Relaxed structures: Fd-3m ZrMo2(100) on P4/mmm NbIr(100)

3 cells of ZrMo2(100) on 8 of NbIr(100), with [001] along [001]; the film is strained by +1.7% and +0.3% in the plane and −0.8% along its normal. The learned potential PET-MAD placed the film on the substrate, for up to three pairs of terminations. DFT then relaxed up to 6 Å on each side of the interface, with the rest of the substrate held and the rest of the film rigid, and the same atoms of each slab alone.

The interface (40 Ir, 42 Mo, 40 Nb and 21 Zr atoms), relaxed in r2SCAN+rVV10:
143
Lattice="0 7.714 0 -11.4116 -3.857 0 0 0 40.32" pbc="T T F"
Nb -8.559 0.002 7.239
Nb -5.706 0.002 7.239
Nb -2.853 0.002 7.239
Nb 0 0.002 7.239
Nb -8.559 3.859 7.239
Nb -5.706 3.859 7.239
Nb -2.853 3.859 7.239
Nb 0 3.859 7.239
Ir -9.985 -1.929 8.437
Ir -7.132 -1.929 8.437
Ir -9.985 1.928 8.437
Ir -7.132 1.928 8.437
Ir -4.279 1.928 8.437
Ir -1.426 1.928 8.437
Ir -4.279 5.785 8.437
Ir -1.426 5.785 8.437
Nb -8.559 0.001 9.959
Nb -5.706 0.001 9.959
Nb -2.853 0.001 9.959
Nb 0 0.001 9.959
Nb -8.559 3.858 9.959
Nb -5.706 3.858 9.959
Nb -2.853 3.858 9.959
Nb 0 3.858 9.959
Ir -9.985 -1.929 11.371
Ir -7.132 -1.929 11.371
Ir -9.985 1.928 11.371
Ir -7.132 1.928 11.371
Ir -4.279 1.928 11.371
Ir -1.426 1.928 11.371
Ir -4.279 5.785 11.371
Ir -1.426 5.785 11.371
Nb -8.559 0 12.792
Nb -5.706 0 12.792
Nb -2.853 0 12.792
Nb 0 0 12.792
Nb -8.559 3.857 12.792
Nb -5.706 3.857 12.792
Nb -2.853 3.857 12.792
Nb 0 3.857 12.792
Ir -9.985 -1.929 14.219
Ir -7.132 -1.929 14.219
Ir -9.985 1.929 14.219
Ir -7.132 1.928 14.219
Ir -4.279 1.929 14.219
Ir -1.426 1.929 14.219
Ir -4.279 5.786 14.219
Ir -1.426 5.786 14.219
Nb -11.397 -0.009 15.626
Nb -2.846 0.002 15.631
Nb -0.018 0.008 15.623
Nb -2.863 3.863 15.638
Nb -8.579 -0.006 15.655
Nb -5.721 -0.005 15.683
Nb -8.534 3.862 15.688
Nb -5.69 3.862 15.653
Ir -4.289 1.91 17.046
Ir -9.982 1.976 17.042
Ir -9.981 -2 17.117
Ir -7.134 -1.93 17.063
Ir -7.133 1.922 17.074
Ir -1.425 1.961 17.082
Ir -4.291 5.824 17.094
Ir -1.421 5.767 17.055
Nb -8.532 -0.003 18.434
Nb -5.742 3.856 18.444
Nb -11.313 -0.045 18.538
Nb -2.858 0.025 18.466
Nb -0.069 0.005 18.54
Nb -2.99 3.93 18.579
Nb -5.727 0.065 18.724
Nb -8.496 3.721 18.762
Ir -7.184 -1.931 19.815
Ir -10.164 1.897 19.821
Ir -4.12 1.971 19.843
Ir -1.558 5.626 19.85
Ir -1.297 2.16 19.922
Ir -9.995 -2.159 20.035
Ir -7.084 1.846 20.121
Ir -4.319 6.01 20.082
Zr -9.04 0.022 21.306
Zr -1.786 0.041 21.319
Zr -5.503 3.877 21.285
Mo -6.295 -0.912 22.035
Mo -2.62 3.009 21.99
Mo -10.093 3.061 22.036
Mo -8.292 4.822 22.032
Mo -0.522 4.783 21.992
Mo -4.604 0.905 22.068
Zr -11.136 -1.863 22.835
Zr -3.505 5.786 22.928
Zr -7.314 1.973 23.055
Mo -10.156 0.994 23.911
Mo -2.604 1.02 23.907
Mo -4.462 2.946 23.922
Mo -0.63 6.805 23.872
Mo -8.248 -0.939 23.952
Mo -6.364 4.856 23.953
Zr -5.404 0.034 24.844
Zr -9.235 3.905 24.831
Zr -1.597 3.901 24.804
Mo -10.176 -0.938 25.769
Mo -8.279 1.002 25.8
Mo -0.663 1.012 25.754
Mo -6.358 2.936 25.806
Mo -4.447 4.876 25.782
Mo -2.541 6.791 25.761
Zr -7.314 -1.886 26.705
Zr -11.117 1.971 26.705
Zr -3.51 1.971 26.705
Mo -10.168 -2.851 27.646
Mo -4.46 -0.922 27.645
Mo -6.364 1.006 27.646
Mo -8.264 2.935 27.645
Mo -0.656 2.935 27.645
Mo -2.56 4.863 27.646
Zr -9.215 0.041 28.59
Zr -1.608 0.041 28.59
Zr -5.412 3.898 28.59
Mo -6.364 -0.923 29.542
Mo -4.457 1.004 29.547
Mo -10.168 2.934 29.542
Mo -2.56 2.934 29.542
Mo -8.261 4.862 29.547
Mo -0.653 4.862 29.547
Zr -11.114 -1.886 30.409
Zr -7.31 1.971 30.409
Zr -3.506 5.828 30.409
Mo -8.255 -0.926 31.405
Mo -10.153 1.011 31.408
Mo -2.545 1.011 31.408
Mo -4.451 2.931 31.405
Mo -6.349 4.867 31.408
Mo -0.647 6.788 31.405
Zr -5.411 0.043 32.269
Zr -9.215 3.9 32.269
Zr -1.608 3.9 32.269
Mo -10.289 -1.073 33.037
Mo -6.485 2.784 33.037
Mo -2.681 6.641 33.037
Mo -8.182 1.129 33.075
Mo -0.574 1.129 33.075
Mo -4.378 4.986 33.075

The strained slab of Fd-3m ZrMo2(100) alone (42 Mo and 21 Zr atoms), relaxed in r2SCAN+rVV10:
63
Lattice="0 7.714 0 -11.4116 -3.857 0 0 0 25.6" pbc="T T F"
Zr -9.214 0.052 6.948
Zr -1.598 0.027 6.953
Zr -5.438 3.927 6.955
Mo -6.333 -0.797 7.734
Mo -4.492 0.926 7.717
Mo -10.134 3.015 7.728
Mo -2.57 3.022 7.738
Mo -8.293 4.771 7.74
Mo -0.68 4.783 7.75
Zr -11.125 -1.886 8.626
Zr -7.316 1.978 8.62
Zr -3.52 5.835 8.623
Mo -8.253 -0.914 9.469
Mo -10.175 1.003 9.478
Mo -2.577 1.01 9.47
Mo -4.466 2.951 9.483
Mo -6.379 4.868 9.48
Mo -0.655 6.797 9.474
Zr -5.415 0.051 10.436
Zr -9.223 3.903 10.439
Zr -1.616 3.903 10.434
Mo -10.158 -0.916 11.37
Mo -8.284 1.003 11.367
Mo -0.68 1.005 11.367
Mo -6.356 2.94 11.37
Mo -4.48 4.867 11.37
Mo -2.553 6.807 11.368
Zr -7.32 -1.881 12.288
Zr -11.124 1.976 12.288
Zr -3.516 1.976 12.288
Mo -10.174 -2.846 13.229
Mo -4.466 -0.918 13.228
Mo -6.37 1.011 13.229
Mo -8.27 2.939 13.228
Mo -0.662 2.939 13.228
Mo -2.566 4.868 13.229
Zr -9.222 0.046 14.173
Zr -1.614 0.046 14.173
Zr -5.418 3.903 14.173
Mo -6.37 -0.918 15.125
Mo -4.463 1.009 15.13
Mo -10.174 2.939 15.125
Mo -2.566 2.939 15.125
Mo -8.267 4.866 15.13
Mo -0.659 4.866 15.13
Zr -11.12 -1.882 15.992
Zr -7.316 1.975 15.992
Zr -3.513 5.832 15.992
Mo -8.261 -0.921 16.988
Mo -10.159 1.015 16.991
Mo -2.551 1.015 16.991
Mo -4.457 2.936 16.988
Mo -6.355 4.872 16.991
Mo -0.653 6.793 16.988
Zr -5.418 0.048 17.851
Zr -9.222 3.905 17.851
Zr -1.614 3.905 17.851
Mo -10.295 -1.068 18.62
Mo -6.491 2.789 18.62
Mo -2.687 6.646 18.62
Mo -8.188 1.134 18.658
Mo -0.58 1.134 18.658
Mo -4.384 4.991 18.658

The interface (40 Ir, 42 Mo, 40 Nb and 21 Zr atoms), relaxed in r2SCAN+rVV10:
143
Lattice="0 7.714 0 -11.4116 -3.857 0 0 0 40.32" pbc="T T F"
Nb -8.559 0.002 7.156
Nb -5.706 0.002 7.156
Nb -2.853 0.002 7.156
Nb 0 0.002 7.156
Nb -8.559 3.859 7.156
Nb -5.706 3.859 7.156
Nb -2.853 3.859 7.156
Nb 0 3.859 7.156
Ir -9.985 -1.929 8.354
Ir -7.132 -1.929 8.354
Ir -9.985 1.928 8.354
Ir -7.132 1.928 8.354
Ir -4.279 1.928 8.354
Ir -1.426 1.928 8.354
Ir -4.279 5.785 8.354
Ir -1.426 5.785 8.354
Nb -8.559 0.001 9.876
Nb -5.706 0.001 9.876
Nb -2.853 0.001 9.876
Nb 0 0.001 9.876
Nb -8.559 3.858 9.876
Nb -5.706 3.858 9.876
Nb -2.853 3.858 9.876
Nb 0 3.858 9.876
Ir -9.985 -1.929 11.289
Ir -7.132 -1.929 11.289
Ir -9.985 1.928 11.289
Ir -7.132 1.928 11.289
Ir -4.279 1.928 11.289
Ir -1.426 1.928 11.289
Ir -4.279 5.785 11.289
Ir -1.426 5.785 11.289
Nb -8.559 0 12.71
Nb -5.706 0 12.71
Nb -2.853 0 12.71
Nb 0 0 12.71
Nb -8.559 3.857 12.71
Nb -5.706 3.857 12.71
Nb -2.853 3.857 12.71
Nb 0 3.857 12.71
Ir -9.985 -1.929 14.136
Ir -7.132 -1.929 14.136
Ir -9.985 1.929 14.136
Ir -7.132 1.928 14.136
Ir -4.279 1.929 14.136
Ir -1.426 1.929 14.136
Ir -4.279 5.786 14.136
Ir -1.426 5.786 14.136
Nb -8.588 3.874 15.543
Nb -8.607 -0.035 15.615
Nb -2.815 0.007 15.621
Nb -0.017 0.016 15.643
Nb -5.69 3.794 15.558
Nb -2.805 3.856 15.575
Nb -0.023 3.858 15.63
Nb -5.676 0.044 15.774
Ir -7.009 -2.009 16.872
Ir -9.977 1.946 16.907
Ir -4.261 5.762 16.924
Ir -9.972 -1.915 16.979
Ir -7.251 1.927 17.002
Ir -1.421 1.945 16.994
Ir -4.3 1.994 17.013
Ir -1.456 5.8 17.022
Nb -3.069 0.081 18.493
Nb -8.114 -0.514 18.605
Nb -11.214 0.199 18.632
Nb -2.991 3.815 18.601
Nb -5.668 3.88 18.551
Nb -8.286 4.096 18.558
Nb -11.275 3.587 18.686
Ir -5.477 -1.269 19.163
Nb -5.899 1.199 19.155
Ir -8.946 1.842 19.303
Ir -1.349 2.136 19.64
Ir -9.995 -2.042 19.67
Ir -1.769 5.757 19.69
Ir -3.983 2.002 20.662
Ir -7.536 -2.203 20.811
Ir -11.038 1.675 20.968
Mo -3.503 -0.991 21.122
Mo -4.964 4.627 21.136
Mo -6.809 2.682 21.183
Mo -1.163 0.396 21.302
Mo -8.578 0.535 21.376
Mo -10.97 -1.077 21.625
Zr -9.594 3.696 21.973
Zr -2.139 3.75 21.993
Zr -5.918 -0.192 22.111
Mo -3.038 0.726 23.11
Mo -4.898 2.66 23.135
Mo -8.717 -1.261 23.197
Mo -6.789 4.515 23.177
Mo -1.154 6.479 23.173
Mo -10.583 0.745 23.332
Zr -7.745 1.672 24.05
Zr -4.01 5.544 23.998
Zr -0.207 1.614 24.1
Mo -6.813 -1.23 25.02
Mo -4.919 0.714 24.993
Mo -10.613 2.638 25.045
Mo -3.026 2.645 24.991
Mo -8.723 4.552 25.006
Mo -1.161 4.577 25.022
Zr -9.666 -0.276 25.994
Zr -2.086 -0.269 25.951
Zr -5.863 3.595 25.95
Mo -10.628 -3.154 26.879
Mo -4.924 -1.225 26.881
Mo -6.824 0.703 26.879
Mo -8.728 2.632 26.881
Mo -1.12 2.632 26.881
Mo -3.02 4.56 26.879
Zr -7.776 -2.189 27.821
Zr -3.972 1.668 27.821
Zr -0.169 5.525 27.821
Mo -10.63 -1.231 28.764
Mo -8.724 0.709 28.764
Mo -1.116 0.709 28.764
Mo -6.826 2.626 28.764
Mo -4.92 4.566 28.764
Mo -3.022 6.483 28.764
Zr -5.871 -0.26 29.677
Zr -9.675 3.597 29.677
Zr -2.067 3.597 29.677
Mo -8.718 -1.225 30.614
Mo -10.63 0.698 30.613
Mo -3.022 0.698 30.613
Mo -4.915 2.632 30.614
Mo -6.826 4.555 30.613
Mo -1.111 6.489 30.614
Zr -7.772 1.667 31.528
Zr -0.164 1.667 31.528
Zr -3.968 5.524 31.528
Mo -6.771 -1.137 32.382
Mo -4.981 0.617 32.385
Mo -10.575 2.72 32.382
Mo -2.967 2.72 32.382
Mo -8.785 4.474 32.385
Mo -1.177 4.474 32.385
Zr -9.675 -0.261 33.151
Zr -2.068 -0.261 33.151
Zr -5.872 3.596 33.151

The strained slab of Fd-3m ZrMo2(100) alone (42 Mo and 21 Zr atoms), relaxed in r2SCAN+rVV10:
63
Lattice="0 7.714 0 -11.4116 -3.857 0 0 0 25.6" pbc="T T F"
Mo -8.558 0.855 6.902
Mo -3.213 6.245 6.899
Mo -7.008 2.424 6.992
Mo -4.762 4.677 6.991
Mo -10.545 -1.29 7.074
Mo -1.227 0.675 7.074
Zr -5.886 -0.307 7.758
Zr -9.711 3.546 7.771
Zr -2.061 3.553 7.771
Mo -8.713 -1.277 8.694
Mo -10.648 0.656 8.665
Mo -3.059 0.663 8.694
Mo -4.904 2.571 8.677
Mo -6.868 4.529 8.677
Mo -1.124 6.445 8.664
Zr -0.18 1.621 9.618
Zr -7.79 1.627 9.67
Zr -3.981 5.473 9.669
Mo -6.828 -1.274 10.557
Mo -4.942 0.66 10.557
Mo -10.651 2.583 10.566
Mo -3.031 2.608 10.57
Mo -8.74 4.492 10.569
Mo -1.12 4.517 10.565
Zr -9.687 -0.308 11.528
Zr -2.084 -0.305 11.528
Zr -5.885 3.55 11.524
Mo -10.639 -3.2 12.435
Mo -4.935 -1.271 12.436
Mo -6.835 0.657 12.435
Mo -8.739 2.586 12.436
Mo -1.131 2.586 12.436
Mo -3.031 4.514 12.435
Zr -7.787 -2.235 13.377
Zr -3.983 1.622 13.377
Zr -0.179 5.479 13.377
Mo -10.641 -1.277 14.32
Mo -8.735 0.663 14.32
Mo -1.127 0.663 14.32
Mo -6.837 2.58 14.32
Mo -4.931 4.52 14.32
Mo -3.033 6.437 14.32
Zr -5.882 -0.306 15.232
Zr -9.686 3.551 15.232
Zr -2.078 3.551 15.232
Mo -8.729 -1.271 16.169
Mo -10.64 0.652 16.169
Mo -3.033 0.652 16.169
Mo -4.925 2.586 16.169
Mo -6.836 4.509 16.169
Mo -1.121 6.443 16.169
Zr -7.783 1.621 17.083
Zr -0.175 1.621 17.083
Zr -3.979 5.478 17.083
Mo -6.782 -1.183 17.937
Mo -4.992 0.571 17.94
Mo -10.586 2.674 17.937
Mo -2.978 2.674 17.937
Mo -8.796 4.428 17.94
Mo -1.188 4.428 17.94
Zr -9.686 -0.307 18.707
Zr -2.079 -0.307 18.707
Zr -5.882 3.55 18.707

The interface (40 Ir, 42 Mo, 40 Nb and 21 Zr atoms), relaxed in r2SCAN+rVV10:
143
Lattice="0 7.714 0 -11.4116 -3.857 0 0 0 40.32" pbc="T T F"
Ir -9.981 -1.926 7.074
Ir -7.128 -1.926 7.074
Ir -9.981 1.931 7.074
Ir -7.128 1.931 7.074
Ir -4.275 1.931 7.074
Ir -1.422 1.931 7.074
Ir -4.275 5.788 7.074
Ir -1.422 5.788 7.074
Nb -8.558 0.006 8.229
Nb -5.705 0.006 8.229
Nb -2.852 0.006 8.229
Nb 0.001 0.006 8.229
Nb -8.558 3.863 8.229
Nb -5.705 3.863 8.229
Nb -2.852 3.863 8.229
Nb 0.001 3.863 8.229
Ir -9.984 -1.928 9.78
Ir -7.131 -1.928 9.78
Ir -9.984 1.929 9.78
Ir -7.131 1.929 9.78
Ir -4.279 1.929 9.78
Ir -1.426 1.929 9.78
Ir -4.279 5.786 9.78
Ir -1.426 5.786 9.78
Nb -8.561 0.003 11.204
Nb -5.708 0.003 11.204
Nb -2.855 0.003 11.204
Nb -0.002 0.003 11.204
Nb -8.561 3.86 11.204
Nb -5.708 3.86 11.204
Nb -2.855 3.86 11.204
Nb -0.002 3.86 11.204
Ir -9.985 -1.929 12.637
Ir -7.132 -1.929 12.637
Ir -9.985 1.929 12.637
Ir -7.132 1.928 12.637
Ir -4.279 1.929 12.637
Ir -1.426 1.929 12.637
Ir -4.279 5.786 12.637
Ir -1.426 5.786 12.637
Nb -8.559 0 14.063
Nb -5.706 0 14.063
Nb -2.853 0 14.063
Nb 0 0 14.063
Nb -8.559 3.857 14.063
Nb -5.706 3.857 14.063
Nb -2.853 3.857 14.063
Nb 0 3.857 14.063
Ir -9.983 1.889 15.422
Ir -1.432 5.828 15.416
Ir -9.983 -1.896 15.494
Ir -7.133 -1.899 15.478
Ir -7.14 1.913 15.48
Ir -4.279 1.896 15.474
Ir -1.432 1.891 15.499
Ir -4.271 5.805 15.477
Nb -2.888 3.81 16.819
Nb -8.536 3.908 16.817
Nb -5.718 -0.002 16.913
Nb -0.028 3.818 16.945
Nb -5.702 3.871 16.858
Nb -11.373 -3.833 16.956
Nb -8.504 -0.025 17.092
Nb -2.902 0.016 17.105
Ir -9.95 1.98 18.13
Ir -1.427 5.7 18.113
Ir -4.353 2.041 18.324
Ir -7.09 -2.063 18.368
Ir -10.061 -1.882 18.398
Ir -1.397 1.873 18.414
Ir -7.148 2.059 18.44
Ir -4.268 5.703 18.454
Nb -5.76 0.014 19.616
Nb -9.136 3.838 19.726
Nb -2.37 3.9 19.707
Nb -5.707 3.833 19.982
Nb -10.699 0.829 20.173
Nb -0.89 6.926 20.176
Nb -8.503 -1.023 20.318
Nb -3.033 1.07 20.325
Zr -0.059 1.942 21.15
Zr -7.712 1.817 21.286
Zr -3.841 5.926 21.311
Mo -6.67 -1.033 22.17
Mo -4.888 1.076 22.175
Mo -10.505 2.907 22.161
Mo -3.062 2.985 22.191
Mo -8.497 4.779 22.193
Mo -1.053 4.844 22.168
Zr -9.589 -0.021 23.083
Zr -1.972 0.065 23.091
Zr -5.783 3.876 23.154
Mo -10.551 -2.87 24.024
Mo -1.011 2.913 24.025
Mo -4.845 -0.942 24.061
Mo -6.72 0.984 24.056
Mo -8.638 2.89 24.051
Mo -2.926 4.866 24.056
Zr -7.689 -1.918 24.975
Zr -3.879 1.961 24.977
Zr -0.076 5.808 24.962
Mo -10.546 -0.947 25.905
Mo -2.924 -0.933 25.914
Mo -8.641 0.976 25.912
Mo -1.02 0.993 25.906
Mo -6.739 2.909 25.92
Mo -4.832 4.848 25.922
Zr -5.784 0.023 26.838
Zr -9.588 3.88 26.838
Zr -1.981 3.88 26.838
Mo -8.639 -0.942 27.779
Mo -10.539 0.986 27.778
Mo -2.931 0.987 27.778
Mo -4.835 2.915 27.779
Mo -6.735 4.844 27.778
Mo -1.031 6.772 27.779
Zr -7.686 1.95 28.723
Zr -0.079 1.95 28.723
Zr -3.882 5.807 28.723
Mo -8.639 -2.871 29.675
Mo -6.732 -0.944 29.681
Mo -4.835 0.986 29.675
Mo -10.536 2.913 29.681
Mo -2.928 2.913 29.681
Mo -1.031 4.843 29.675
Zr -9.585 0.023 30.542
Zr -1.977 0.023 30.542
Zr -5.781 3.88 30.542
Mo -10.529 -2.874 31.538
Mo -4.82 -0.938 31.541
Mo -6.725 0.983 31.538
Mo -8.624 2.92 31.541
Mo -1.016 2.92 31.541
Mo -2.922 4.84 31.538
Zr -7.686 -1.905 32.402
Zr -3.882 1.952 32.402
Zr -0.079 5.809 32.402
Mo -10.457 -0.819 33.208
Mo -2.849 -0.819 33.208
Mo -8.759 0.836 33.17
Mo -1.152 0.836 33.17
Mo -6.653 3.038 33.208
Mo -4.955 4.693 33.17
